Relaxed point defects in ZnTeO4 (P21/c)

Each is one defect in a periodic cell, named by the atoms that it adds and removes. Nearby atoms may have rearranged, and its site needn't be the most stable one. Unless it was free, the lattice is the bulk crystal's, which may come from another functional.

O in place of one Te atom (O65Te15Zn16, charge -4), loosely relaxed in r2SCAN:
96
Lattice="-6.0869 0 9.3026 -6.1595 -9.4196 -0.0411 6.1595 -9.4196 0.0411" pbc="T T T"
Te -3.069 -14.112 0.008
Zn 0.012 -14.118 0.027
Te 3.062 -9.421 0.033
Te -3.085 -4.726 -0.021
Zn 0.004 -4.733 0.024
Zn -6.089 -9.519 0.184
O -1.66 -5.567 0.839
O 1.634 -15.15 0.858
O -1.649 -14.97 0.864
O -4.645 -10.543 0.931
O 1.665 -10.498 0.885
O 4.476 -10.263 0.918
O 1.667 -5.787 0.863
O -1.454 -10.333 1.007
O -6.039 -7.844 1.403
O -3.192 -12.889 1.508
O 0.197 -12.699 1.521
O -3.263 -8.117 1.456
O 2.999 -8.12 1.522
O 0.195 -7.923 1.488
O -3.143 -3.42 1.462
O 0.094 -3.341 1.574
Zn -1.59 -7.345 2.065
Zn -1.553 -11.703 2.249
Zn -1.497 -16.488 2.349
Te -4.637 -11.753 2.27
Te -4.536 -7.1 2.277
Te 1.568 -11.791 2.362
Te 1.563 -7.051 2.373
Zn -1.528 -2.405 2.352
O -3.16 -15.65 3.195
O -3.178 -6.195 3.202
O -6.013 -6.038 3.16
O 0.13 -6.028 3.221
O -3.221 -11.04 3.27
O 2.991 -10.965 3.253
O -6.099 -10.811 3.262
O 0.173 -10.759 3.265
O -7.551 -8.604 3.737
O -1.361 -13.28 3.779
O -4.694 -13.09 3.794
O -1.376 -8.613 3.792
O -4.702 -8.419 3.762
O -1.406 -3.901 3.81
O -4.675 -3.655 3.814
O 1.489 -8.361 3.855
Zn -3.03 -14.087 4.618
Zn -3.054 -9.458 4.559
Te -6.123 -9.42 4.636
Zn -3.035 -4.777 4.626
Te -6.117 -4.73 4.626
Zn -9.193 -9.396 4.692
Te 0.041 -9.43 4.678
Te 0.036 -4.701 4.663
O -1.412 -15.16 5.508
O -4.686 -14.941 5.508
O -1.404 -10.462 5.538
O -7.558 -10.435 5.491
O -4.7 -10.232 5.54
O -1.367 -5.776 5.549
O -4.691 -5.54 5.506
O 1.456 -10.212 5.603
O -6.148 -8.024 6.001
O -6.23 -12.822 6.094
O -2.907 -12.598 6.122
O -0.062 -8.102 6.13
O -2.9 -7.89 6.128
O -9.023 -7.844 6.076
O -6.204 -3.384 6.094
O -2.877 -3.293 6.096
Zn -4.536 -16.422 6.876
Te -7.705 -11.75 6.971
Zn -4.589 -11.774 6.952
Te -1.488 -11.773 7.008
Te -7.575 -7.062 7.017
Zn -4.557 -7.052 7.007
Te -1.48 -7.076 7.021
Zn -4.561 -2.386 7.018
O -9.165 -10.767 7.654
O -6.158 -6.002 7.696
O -6.206 -15.669 7.846
O -2.923 -15.418 7.843
O -6.226 -10.984 7.807
O -2.926 -10.725 7.848
O -0.082 -10.952 7.893
O -2.907 -6.013 7.873
O -10.772 -8.671 8.19
O -4.418 -13.281 8.439
O -7.732 -13.091 8.449
O -7.413 -8.192 8.414
O -7.748 -3.648 8.444
O -9.604 -9.12 8.49
O -4.436 -8.597 8.46
O -1.571 -8.378 8.489
O -4.423 -3.885 8.468
Zn -6.284 -9.48 9.289

O in place of one Te atom (O65Te15Zn16, charge -1, atomic moments summing to 2.6 μB), loosely relaxed in r2SCAN:
96
Lattice="-6.0869 0 9.3026 -6.1595 -9.4196 -0.0411 6.1595 -9.4196 0.0411" pbc="T T T"
Zn 0.003 -14.151 0.023
Te -3.079 -14.124 0.001
Te 3.062 -9.419 0.034
Zn -0.009 -4.708 0.012
Zn -6.146 -9.576 0.176
O 1.639 -15.162 0.878
O -1.651 -14.957 0.868
O -4.647 -10.489 0.941
O -1.412 -10.504 0.87
O 1.63 -10.461 0.878
O 4.445 -10.285 0.932
O 1.648 -5.78 0.869
O -1.67 -5.527 0.852
O -6.011 -7.881 1.384
O -3.197 -12.857 1.48
O 0.132 -12.617 1.481
O -3.161 -8.097 1.531
O 2.992 -8.114 1.509
O 0.132 -7.887 1.49
O -3.185 -3.401 1.454
O 0.081 -3.28 1.537
Zn -1.58 -7.122 2.243
Zn -1.495 -16.494 2.338
Te 1.551 -11.764 2.349
Te -4.648 -11.746 2.275
Te -4.542 -7.118 2.286
Zn -1.546 -11.815 2.36
Te 1.556 -7.058 2.357
Zn -1.55 -2.391 2.357
O -3.177 -15.654 3.187
O -3.182 -11 3.208
O 2.967 -10.953 3.247
O 0.127 -10.743 3.233
O -3.176 -6.197 3.22
O -6.013 -6.048 3.155
O 0.107 -6.02 3.208
O -6.09 -10.787 3.25
O -7.55 -8.599 3.749
O -1.38 -13.306 3.771
O -4.705 -13.073 3.78
O -1.376 -8.598 3.806
O -4.695 -8.406 3.778
O 1.474 -8.364 3.834
O -1.429 -3.894 3.816
O -4.699 -3.664 3.776
Zn -3.038 -14.093 4.619
Zn -9.196 -9.398 4.647
Te -6.123 -9.416 4.64
Zn -3.051 -9.437 4.61
Zn -3.045 -4.752 4.646
Te -6.12 -4.734 4.614
Te 0.041 -9.424 4.681
Te 0.024 -4.69 4.659
O -1.4 -15.17 5.502
O -4.689 -14.906 5.486
O -1.403 -10.457 5.542
O -7.565 -10.433 5.518
O -4.698 -10.243 5.531
O -4.678 -5.522 5.506
O 1.456 -10.244 5.563
O -1.363 -5.759 5.561
O -6.155 -8.042 6.028
O -6.222 -12.803 6.102
O -0.062 -12.818 6.126
O -2.915 -12.59 6.114
O -9.049 -7.854 6.091
O -2.878 -7.896 6.139
O -2.898 -3.224 6.111
O -0.018 -8.109 6.158
Zn -4.522 -16.344 6.833
Te -7.662 -11.765 6.959
Zn -4.581 -11.764 6.973
Te -1.498 -11.774 7.005
Te -7.585 -7.063 6.993
Te -1.455 -7.085 7.033
Zn -4.539 -7.047 6.985
Zn -4.598 -2.432 6.957
O -9.217 -10.787 7.661
O -6.162 -6.082 7.743
O -2.922 -15.421 7.842
O -6.165 -15.7 7.858
O -0.076 -10.961 7.891
O -6.243 -10.948 7.854
O -2.936 -10.722 7.855
O -2.886 -6.022 7.869
O -10.525 -8.842 8.214
O -4.447 -13.295 8.442
O -7.736 -13.077 8.44
O -7.527 -8.268 8.375
O -7.754 -3.649 8.435
O -4.431 -8.575 8.455
O -1.543 -8.403 8.502
O -4.427 -3.898 8.453
O -9.453 -9.368 8.567
Te -3.024 -14.134 9.318
Zn -6.18 -9.327 9.26

O in place of one Te atom (O65Te15Zn16, charge -3, atomic moments summing to 0.8 μB), loosely relaxed in r2SCAN:
96
Lattice="-6.0869 0 9.3026 -6.1595 -9.4196 -0.0411 6.1595 -9.4196 0.0411" pbc="T T T"
Te -3.074 -14.12 0.015
Zn 0.003 -14.143 0.017
Te 3.083 -9.419 0.032
Zn -0.005 -4.708 0.023
Zn -6.042 -9.533 0.15
O -1.668 -5.53 0.844
O 1.634 -15.153 0.863
O -1.65 -14.979 0.865
O -4.62 -10.539 0.94
O -1.433 -10.502 0.854
O 1.657 -10.474 0.881
O 4.49 -10.264 0.916
O 1.656 -5.794 0.87
O -6.015 -7.866 1.414
O -3.185 -12.898 1.514
O 0.161 -12.642 1.487
O -3.195 -8.106 1.495
O 2.999 -8.119 1.522
O 0.159 -7.908 1.504
O -3.165 -3.405 1.457
O 0.084 -3.318 1.567
Zn -1.596 -7.182 2.169
Zn -1.484 -16.492 2.346
Te -4.64 -11.755 2.275
Zn -1.549 -11.767 2.337
Te -4.514 -7.114 2.284
Te 1.56 -11.781 2.35
Te 1.557 -7.056 2.371
Zn -1.529 -2.389 2.351
O -3.168 -15.659 3.194
O 2.978 -10.952 3.242
O 0.145 -10.744 3.232
O -3.177 -6.181 3.214
O -6.014 -6.04 3.159
O 0.124 -6.027 3.219
O -3.197 -11.027 3.251
O -6.094 -10.792 3.264
O -1.374 -13.308 3.781
O -4.696 -13.087 3.809
O -7.546 -8.6 3.751
O -1.385 -8.622 3.778
O -4.698 -8.408 3.79
O 1.482 -8.366 3.848
O -1.402 -3.897 3.815
O -4.688 -3.652 3.79
Te -6.122 -14.119 4.634
Zn -3.036 -14.106 4.633
Zn -3.061 -9.452 4.594
Zn -3.038 -4.759 4.632
Te -6.12 -4.741 4.616
Zn -9.195 -9.386 4.666
Te -6.123 -9.417 4.651
Te 0.031 -9.429 4.671
O -1.396 -15.169 5.507
O -4.693 -14.942 5.519
O -1.408 -10.46 5.535
O -7.578 -10.427 5.516
O -4.705 -10.243 5.548
O -4.684 -5.524 5.507
O 1.449 -10.239 5.563
O -1.375 -5.764 5.554
O -6.152 -8.051 6.049
O -6.232 -12.811 6.106
O -0.061 -12.812 6.124
O -2.917 -12.597 6.12
O -0.063 -8.101 6.117
O -2.9 -7.887 6.126
O -9.009 -7.836 6.072
O -2.893 -3.262 6.1
Zn -4.531 -16.459 6.886
Te -7.705 -11.75 6.975
Zn -4.6 -11.772 6.97
Te -1.495 -11.778 7.002
Te -7.576 -7.056 7.029
Te -1.48 -7.078 7.018
Zn -4.555 -7.035 6.997
Zn -4.585 -2.412 6.976
O -9.217 -10.823 7.703
O -6.153 -6.012 7.711
O -6.198 -15.684 7.843
O -2.928 -15.403 7.834
O -6.252 -10.96 7.84
O -0.083 -10.97 7.885
O -2.931 -10.724 7.852
O -2.901 -6.013 7.87
O -10.728 -8.747 8.141
O -4.44 -13.279 8.443
O -9.51 -9.199 8.374
O -7.758 -3.646 8.44
O -7.735 -13.091 8.451
O -4.415 -8.58 8.461
O -1.56 -8.381 8.486
O -7.45 -8.158 8.465
O -4.425 -3.896 8.474
Te -3.028 -14.139 9.317
Zn -6.197 -9.378 9.262

O in place of one Te atom (O65Te15Zn16, charge +1, atomic moments summing to 0.8 μB), loosely relaxed in r2SCAN:
96
Lattice="-6.0869 0 9.3026 -6.1595 -9.4196 -0.0411 6.1595 -9.4196 0.0411" pbc="T T T"
Zn 0.04 -0.102 0.032
O -2.89 -9.485 0.597
O 1.603 -10.432 0.836
O 1.645 -15.177 0.874
O -1.634 -14.959 0.85
O -4.647 -10.556 0.853
O 4.505 -10.26 0.888
O 1.658 -5.762 0.871
O -1.648 -5.513 0.858
O -1.871 -10.049 0.981
O 0.078 -12.566 1.439
O -6.01 -7.912 1.388
O 0.143 -7.89 1.45
O -3.165 -12.828 1.458
O 2.964 -12.809 1.473
O 3.005 -8.119 1.484
O 0.104 -3.219 1.474
O -3.069 -8.071 1.564
Zn -1.52 -16.508 2.315
Te -4.63 -11.786 2.307
Te 1.524 -11.757 2.313
Te -4.603 -7.07 2.299
Te 1.571 -7.07 2.336
Zn -1.493 -7.023 2.308
Zn -1.555 -2.348 2.318
Zn -1.542 -11.964 2.482
O -3.165 -10.954 3.144
O -3.168 -15.67 3.182
O 2.945 -10.941 3.203
O -6.062 -10.775 3.196
O 0.078 -10.734 3.172
O -3.174 -6.233 3.177
O -6.036 -6.049 3.156
O 0.125 -6.015 3.204
O -7.554 -8.604 3.741
O -4.69 -8.399 3.744
O -4.725 -3.676 3.741
O -1.401 -13.373 3.833
O -4.688 -13.096 3.784
O -1.385 -8.594 3.777
O 1.472 -8.38 3.802
O -1.407 -3.884 3.8
Zn -9.204 -9.423 4.64
Te -6.118 -9.427 4.626
Zn -3.041 -9.414 4.634
Zn -3.047 -4.691 4.615
Zn -3.039 -14.177 4.694
Te 0.031 -9.422 4.654
Te -6.112 -4.747 4.654
Te 0.027 -4.705 4.681
O -1.378 -15.211 5.538
O -4.701 -14.958 5.515
O -7.542 -10.466 5.467
O -1.399 -10.477 5.514
O -4.686 -10.254 5.498
O 1.446 -10.252 5.529
O -1.392 -5.745 5.536
O -4.645 -5.535 5.485
O -6.175 -8.086 6.04
O -6.217 -12.805 6.11
O -2.906 -12.608 6.117
O -0.049 -8.099 6.114
O -9.104 -7.872 6.095
O -2.899 -7.89 6.094
O -6.179 -3.407 6.105
O -2.919 -3.196 6.082
Zn -4.555 -16.406 6.925
Zn -4.539 -7.039 6.945
Zn -4.565 -11.757 6.986
Te -1.482 -11.784 6.989
Te -7.652 -11.741 6.957
Te -7.615 -7.117 7.006
Te -1.481 -7.089 6.993
Zn -4.543 -2.352 6.991
O -9.12 -10.777 7.656
O -6.196 -15.665 7.825
O -2.893 -15.424 7.842
O -2.912 -10.727 7.842
O -6.174 -6.194 7.791
O -2.891 -6.024 7.845
O -0.042 -10.957 7.857
O -6.236 -10.944 7.886
O -7.629 -8.401 8.348
O -4.436 -13.312 8.434
O -7.727 -13.091 8.407
O -4.378 -8.556 8.403
O -10.885 -8.284 8.417
O -4.414 -3.896 8.436
O -7.728 -3.648 8.431
O -1.557 -8.387 8.467
Zn -6.081 -9.249 9.122
Te -9.153 -14.134 9.28
Zn -6.086 -14.101 9.289
Te -3.004 -14.134 9.308
Te -3 -9.42 9.311
Zn -6.077 -4.727 9.263

Zn in place of one O atom (O63Te16Zn17, charge +2), loosely relaxed in r2SCAN:
96
Lattice="-6.0869 0 9.3026 -6.1595 -9.4196 -0.0411 6.1595 -9.4196 0.0411" pbc="T T T"
Te -3.064 -9.415 0.015
Zn 0.014 -9.429 0.031
Te 3.1 -4.76 0.041
Te 3.115 -9.397 0.085
Zn -0.054 -16.5 0.195
O 1.604 -15.163 0.774
O -1.538 -15.043 0.84
O -1.649 -10.302 0.836
O -1.67 -5.541 0.839
O -4.484 -10.491 0.877
O 1.691 -10.464 0.898
O 1.667 -5.812 0.86
O 4.557 -10.221 0.96
O -3.135 -12.902 1.495
O 0.137 -12.555 1.525
O -3.074 -8.152 1.479
O 0.129 -7.922 1.487
O -3.174 -3.419 1.47
O 0.153 -3.188 1.458
O 3.046 -8.088 1.576
Te -4.586 -11.824 2.337
Te -4.611 -7.149 2.335
Zn -1.525 -7.048 2.34
Zn -1.515 -11.753 2.368
Te 1.59 -11.767 2.384
Te 1.528 -7.074 2.365
Zn -1.504 -2.403 2.363
Zn -1.631 -16.353 2.701
O -3.286 -15.566 3.229
O 0.067 -15.451 3.233
O -3.171 -10.982 3.199
O 3.02 -10.952 3.248
O -6.017 -10.747 3.171
O 0.149 -10.7 3.186
O -3.224 -6.254 3.158
O 0.096 -6.009 3.188
O -7.492 -8.615 3.713
O -1.405 -13.295 3.819
O -4.711 -13.082 3.817
O -1.38 -8.585 3.839
O -1.415 -3.901 3.799
O -4.701 -3.657 3.803
O -4.664 -8.429 3.853
O 1.481 -8.354 3.855
Zn -3.077 -4.729 4.622
Zn -3.07 -14.079 4.707
Te 0.014 -14.142 4.683
Te -6.103 -9.455 4.663
Zn -3.03 -9.482 4.661
Te 0.047 -9.439 4.672
Te 0.012 -4.708 4.677
Zn -3.034 -0.026 4.654
O -1.431 -15.218 5.508
O -4.735 -14.955 5.519
O -7.565 -10.471 5.478
O -1.387 -10.51 5.505
O -4.695 -10.292 5.547
O 1.462 -10.266 5.547
O -1.43 -5.798 5.493
O -4.711 -5.556 5.503
O -6.249 -12.842 6.131
O -2.945 -12.59 6.121
O -6.216 -8.141 6.125
O -9.061 -7.952 6.096
O -6.239 -3.467 6.126
O -2.901 -3.198 6.125
O -0.05 -8.149 6.182
O -2.933 -7.976 6.163
Zn -4.539 -16.5 6.845
Te -1.509 -7.086 6.927
Zn -4.555 -2.461 6.916
Te -7.667 -11.757 6.96
Te -1.502 -11.803 6.973
Zn -4.571 -11.723 6.987
Te -7.651 -7.075 6.962
Zn -4.583 -7.065 6.989
O -6.221 -15.63 7.769
O -2.942 -15.436 7.816
O -0.013 -11.029 7.78
O -9.132 -10.684 7.798
O -6.231 -6.244 7.832
O -2.892 -6.039 7.844
O -6.246 -10.955 7.861
O -2.838 -10.665 7.868
O -4.383 -13.21 8.408
O -7.749 -8.368 8.444
O -7.727 -3.651 8.429
O -7.757 -13.07 8.462
O -4.383 -8.567 8.504
O -4.401 -3.921 8.466
O -10.726 -8.532 8.599
O -1.463 -8.285 8.576
Zn -6.044 -0.47 9.231
Te -3.008 -14.123 9.3
Zn -6.055 -13.716 9.276
Zn -6.081 -4.735 9.293

Zn in place of one O atom (O63Te16Zn17, charge +4), loosely relaxed in r2SCAN:
96
Lattice="-6.0869 0 9.3026 -6.1595 -9.4196 -0.0411 6.1595 -9.4196 0.0411" pbc="T T T"
Te 3.084 -14.105 0.022
Te 3.066 -9.397 0.03
Zn 6.123 -9.403 0.071
O -1.699 -10.112 0.754
O 1.627 -5.727 0.841
O -1.661 -5.556 0.826
O 1.64 -15.231 0.853
O -1.683 -14.842 0.869
O 1.616 -10.453 0.864
O -4.441 -10.306 0.884
O 4.484 -10.21 0.919
O -3.183 -12.756 1.397
O 0.175 -12.612 1.406
O -6.07 -7.861 1.448
O 0.148 -3.097 1.422
O 2.967 -8.093 1.501
O 0.115 -7.871 1.482
O -3.169 -3.428 1.485
Zn -1.434 -13.347 2.144
Te 1.563 -11.77 2.331
Te -4.616 -11.747 2.326
Te 1.559 -7.03 2.339
Zn -1.429 -6.9 2.317
Zn -1.53 -2.321 2.326
Zn -1.616 -16.616 2.379
Te -4.788 -6.922 2.396
Zn -1.615 -10.397 2.594
O -6.045 -10.687 3.15
O -3.152 -6.394 3.076
O -3.176 -15.594 3.159
O 0 -15.293 3.19
O 2.965 -10.943 3.227
O 0.163 -10.711 3.248
O 0.132 -5.986 3.184
O -3.276 -10.896 3.304
O -1.397 -8.691 3.73
O -4.682 -13.07 3.763
O -7.57 -8.57 3.785
O -4.732 -8.301 3.784
O 1.464 -8.324 3.842
O -1.386 -3.884 3.768
O -4.711 -3.671 3.79
O -1.39 -13.196 3.995
Te -6.146 -9.408 4.642
Te 0.083 -9.378 4.744
Zn 3.109 -9.41 4.674
Zn -3.022 -4.662 4.663
Te 0.037 -4.698 4.653
Zn -3.071 -14.087 4.797
Te -6.104 -4.654 4.768
Zn -3.079 -9.375 4.874
O -7.57 -10.493 5.433
O -1.396 -15.172 5.51
O -4.711 -14.947 5.495
O -4.735 -10.215 5.548
O -1.401 -5.751 5.506
O -4.663 -5.59 5.46
O -1.372 -10.432 5.554
O 1.495 -10.218 5.592
O -6.172 -12.831 6.096
O -6.246 -8.123 6.136
O -0.056 -8.063 6.14
O -9.086 -7.898 6.123
O -2.922 -7.846 6.119
O -2.907 -3.206 6.092
O -2.895 -12.552 6.175
O -6.199 -3.4 6.207
Zn -4.561 -16.389 6.939
Te -7.613 -11.814 6.868
Te -7.661 -7.023 6.943
Zn -4.586 -2.372 6.913
Zn -4.563 -11.727 7.009
Zn -4.595 -7.076 6.996
Te -1.497 -7.043 7.001
Te -1.49 -11.714 7.066
O -9.125 -10.736 7.669
O -6.228 -15.642 7.826
O -2.92 -15.357 7.81
O -6.28 -10.926 7.817
O -6.234 -6.204 7.813
O -2.934 -6.002 7.842
O -0.044 -10.886 7.898
O -2.935 -10.667 7.851
O -4.415 -13.269 8.441
O -7.762 -13.058 8.392
O -4.426 -8.552 8.446
O -4.481 -3.837 8.389
O -10.6 -8.414 8.507
O -7.786 -8.285 8.472
O -1.583 -8.331 8.483
O -7.734 -3.598 8.494
Te -9.201 -9.483 9.025
Zn -6.066 -14.111 9.089
Zn -6.064 -9.338 9.213
Te -3.078 -4.682 9.234
Zn -6.105 -4.681 9.286

Zn in place of one O atom (O63Te16Zn17, charge -2), loosely relaxed in r2SCAN:
96
Lattice="-6.0869 0 9.3026 -6.1595 -9.4196 -0.0411 6.1595 -9.4196 0.0411" pbc="T T T"
Te -3.001 -9.369 0.012
Te 3.088 -9.374 0.02
Te 3.045 -4.751 0.026
Zn -0.023 -4.67 0.017
Zn -0.087 -16.557 0.097
Zn -0.003 -13.857 0.063
O 1.684 -15.114 0.813
O -1.669 -5.504 0.843
O 1.69 -10.474 0.859
O -1.579 -10.298 0.856
O 4.524 -10.2 0.9
O 1.445 -5.841 0.876
O -1.121 -15.34 0.993
O -4.608 -10.375 1.033
O -3.221 -12.745 1.527
O 0.13 -12.533 1.508
O 3.012 -8.099 1.51
O 0.121 -8.032 1.545
O -3.163 -3.376 1.459
O 0.112 -3.162 1.492
O -2.977 -8.112 1.595
Zn -1.562 -11.705 2.337
Te -4.542 -7.152 2.338
Te 1.517 -7.088 2.31
Te 1.584 -11.751 2.367
Te -4.619 -11.75 2.354
Zn -1.501 -7.028 2.351
Zn -1.516 -2.365 2.36
Zn -1.554 -16.326 2.627
O -3.272 -15.577 3.153
O 3.003 -10.913 3.233
O -6.076 -10.747 3.236
O 0.157 -10.699 3.192
O -3.203 -6.212 3.211
O 0.101 -6.038 3.191
O -3.194 -10.934 3.271
O -6.043 -6.051 3.321
O -7.496 -8.567 3.722
O -1.408 -13.276 3.801
O -4.706 -13.09 3.801
O -1.358 -8.6 3.817
O -1.376 -3.89 3.753
O -4.71 -3.633 3.778
O -4.662 -8.439 3.884
O 1.512 -8.342 3.857
Zn -3.037 -9.488 4.643
Zn -9.177 -9.405 4.643
Zn -3.066 -4.708 4.595
Te 0.026 -4.723 4.648
Zn -3.073 -14.097 4.657
Te 0.006 -14.133 4.682
Te -6.108 -9.434 4.682
Te 0.068 -9.42 4.661
O -7.567 -10.461 5.448
O -1.429 -5.828 5.367
O -1.465 -15.18 5.521
O -4.721 -15.001 5.484
O -1.369 -10.503 5.503
O -4.71 -5.478 5.536
O -4.72 -10.302 5.558
O 1.473 -10.253 5.554
O -2.965 -8.003 6.035
O -2.855 -3.295 6.036
O -6.199 -12.85 6.061
O -2.936 -12.602 6.11
O -6.212 -8.076 6.088
O -0.08 -8.139 6.129
O -6.237 -3.423 6.099
O -9.064 -7.944 6.164
Te -1.583 -7.074 6.838
Zn -4.601 -16.528 6.93
Te -7.645 -11.817 6.927
Zn -4.596 -7.029 6.943
Zn -4.491 -2.495 6.93
Te -1.502 -11.791 6.958
Zn -4.577 -11.744 6.985
Te -7.633 -7.036 6.99
O -6.352 -15.555 7.643
O -2.962 -6.045 7.644
O -9.061 -10.828 7.672
O -2.946 -15.421 7.835
O -0.017 -11.036 7.785
O -6.223 -10.925 7.775
O -2.868 -10.687 7.839
O -6.219 -6.097 7.753
O -4.417 -13.212 8.425
O -7.651 -13.079 8.376
O -4.423 -8.573 8.442
O -7.526 -8.269 8.436
O -1.617 -8.309 8.431
O -4.47 -3.888 8.444
O -7.75 -3.624 8.423
O -4.976 -17.72 8.628
Zn -6.04 -0.422 9.212
Te -3.025 -14.11 9.304
Zn -6.058 -9.469 9.283

Zn in place of one O atom (O63Te16Zn17, charge +3, atomic moments summing to 0.8 μB), loosely relaxed in r2SCAN:
96
Lattice="-6.0869 0 9.3026 -6.1595 -9.4196 -0.0411 6.1595 -9.4196 0.0411" pbc="T T T"
Te 3.063 -9.403 0.025
Zn 6.11 -9.404 0.066
O -1.671 -10.155 0.738
O 1.635 -15.177 0.813
O 1.628 -5.731 0.845
O -1.681 -5.559 0.816
O -1.685 -14.845 0.867
O -4.493 -10.366 0.879
O 1.615 -10.445 0.869
O 4.476 -10.225 0.91
O -3.192 -12.767 1.412
O 0.185 -12.603 1.393
O 0.132 -3.139 1.449
O 0.049 -17.285 1.463
O 2.971 -8.091 1.502
O 0.1 -7.853 1.493
O -3.166 -3.409 1.468
Zn -1.418 -13.358 2.128
Te -4.635 -11.752 2.329
Te 1.567 -11.767 2.335
Te -4.682 -7.022 2.313
Te 1.559 -7.031 2.344
Zn -1.533 -2.325 2.329
Zn -1.573 -16.585 2.394
Zn -1.449 -6.867 2.357
Zn -1.626 -10.389 2.576
O -3.144 -6.297 3.138
O -3.17 -15.597 3.161
O 0.101 -15.351 3.174
O 2.967 -10.937 3.228
O -6.059 -10.707 3.168
O 0.164 -10.722 3.249
O 0.145 -5.974 3.205
O -3.281 -10.899 3.298
O -1.404 -8.693 3.725
O -4.679 -13.064 3.782
O -7.564 -8.575 3.786
O -4.721 -8.343 3.807
O 1.465 -8.327 3.842
O -1.385 -3.871 3.784
O -4.698 -3.664 3.785
O -1.372 -13.236 3.97
Zn -3.044 -18.825 4.646
Te -6.122 -14.097 4.638
Te -6.142 -9.412 4.651
Te 0.077 -9.389 4.729
Te -6.076 -4.699 4.729
Zn -3.02 -4.663 4.653
Zn -3.061 -14.106 4.782
Zn -3.094 -9.373 4.861
O -1.38 -15.196 5.486
O -4.711 -14.936 5.515
O -7.578 -10.473 5.459
O -1.38 -10.435 5.544
O -1.403 -5.743 5.516
O -4.637 -5.568 5.503
O -4.738 -10.233 5.562
O 1.49 -10.212 5.592
O -6.202 -12.813 6.119
O -2.9 -12.563 6.149
O -6.234 -8.121 6.141
O -0.066 -8.063 6.124
O -9.08 -7.885 6.105
O -2.923 -7.844 6.119
O -2.918 -3.175 6.122
O -6.199 -3.412 6.171
Zn -4.563 -16.409 6.94
Te -7.64 -11.764 6.917
Te -7.655 -7.022 6.94
Zn -4.589 -2.343 6.944
Zn -4.568 -11.726 6.999
Te -1.487 -11.743 7.036
Zn -4.593 -7.067 6.994
Te -1.5 -7.039 7
O -9.121 -10.692 7.744
O -6.232 -15.642 7.824
O -2.921 -15.356 7.794
O -6.265 -10.918 7.837
O -2.928 -10.675 7.839
O -6.231 -6.188 7.804
O -2.935 -5.997 7.847
O -0.06 -10.898 7.885
O -4.412 -13.244 8.416
O -7.765 -13.053 8.411
O -10.666 -8.483 8.403
O -4.429 -8.548 8.447
O -4.49 -3.836 8.404
O -7.77 -8.272 8.459
O -1.593 -8.332 8.475
O -7.732 -3.606 8.477
Zn -6.056 -14.107 9.088
Te -9.222 -9.409 9.109
Zn -6.074 -9.33 9.213
Te -3.08 -4.675 9.242
Te -3.013 -14.094 9.305
Zn -6.119 -4.693 9.294

Zn in place of one O atom (O63Te16Zn17, charge -1, atomic moments summing to 0.9 μB), loosely relaxed in r2SCAN:
96
Lattice="-6.0869 0 9.3026 -6.1595 -9.4196 -0.0411 6.1595 -9.4196 0.0411" pbc="T T T"
Te -3.04 -9.378 0.024
Zn 0.01 -9.444 0.011
Te 3.086 -9.373 0.027
Te 3.048 -4.753 0.047
Zn -0.025 -4.668 0.014
Zn 0.071 -16.635 0.07
Zn -0.011 -13.89 0.053
O 1.689 -15.144 0.798
O -1.671 -5.501 0.84
O -1.049 -15.446 0.938
O 1.682 -10.47 0.858
O -1.615 -10.301 0.852
O 4.508 -10.209 0.926
O 1.439 -5.823 0.883
O -4.573 -10.382 0.98
O -3.226 -12.741 1.546
O 0.122 -12.547 1.497
O -3.005 -8.107 1.53
O 2.996 -8.096 1.51
O 0.104 -8.008 1.531
O -3.172 -3.386 1.453
O 0.112 -3.121 1.479
Zn -1.562 -11.716 2.347
Te 1.505 -7.074 2.313
Zn -1.513 -7.034 2.342
Te 1.574 -11.76 2.352
Te -4.614 -11.746 2.369
Te -4.566 -7.131 2.376
Zn -1.528 -2.371 2.371
Zn -1.561 -16.341 2.581
O -3.266 -15.575 3.145
O 2.991 -10.922 3.226
O -6.071 -10.716 3.212
O 0.146 -10.702 3.178
O -3.191 -6.227 3.219
O 0.087 -6.028 3.205
O -3.198 -10.905 3.265
O -6.047 -6.046 3.319
O -7.49 -8.561 3.713
O -1.397 -13.273 3.797
O -4.722 -13.071 3.805
O -1.371 -8.596 3.814
O 1.497 -8.339 3.844
O -1.4 -3.882 3.772
O -4.704 -3.638 3.778
O -4.66 -8.419 3.909
Zn -3.062 -14.087 4.629
Zn -9.188 -9.41 4.598
Te 0.056 -9.424 4.649
Zn -3.066 -4.694 4.63
Te 0.015 -14.125 4.686
Zn -3.043 -9.479 4.669
Te -6.114 -9.426 4.687
Te 0.015 -4.704 4.66
O -1.423 -5.801 5.423
O -1.451 -15.165 5.525
O -4.711 -14.962 5.473
O -1.378 -10.502 5.501
O -7.583 -10.444 5.458
O 1.467 -10.252 5.535
O -4.703 -5.474 5.547
O -4.729 -10.303 5.56
O -6.219 -12.825 6.073
O -2.946 -12.599 6.099
O -6.221 -8.083 6.105
O -0.067 -8.143 6.125
O -2.948 -8.004 6.064
O -9.062 -7.924 6.101
O -6.238 -3.419 6.1
O -2.88 -3.217 6.075
Zn -4.573 -16.496 6.812
Te -1.559 -7.088 6.868
Zn -4.519 -2.475 6.941
Te -7.646 -11.77 6.959
Te -1.515 -11.792 6.951
Zn -4.582 -11.745 6.99
Te -7.649 -7.034 6.972
Zn -4.588 -7.03 6.953
O -6.269 -15.624 7.663
O -9.097 -10.745 7.739
O -2.933 -6.06 7.68
O -2.952 -15.419 7.812
O -0.028 -11.03 7.778
O -6.221 -10.886 7.795
O -2.87 -10.687 7.845
O -6.23 -6.157 7.794
O -4.426 -13.222 8.422
O -7.66 -13.054 8.383
O -4.42 -8.566 8.446
O -7.65 -8.308 8.42
O -4.458 -3.896 8.449
O -7.751 -3.63 8.413
O -1.549 -8.343 8.452
O -10.936 -8.437 8.557
Zn -6.072 -0.493 9.243
Te -3.028 -14.116 9.296
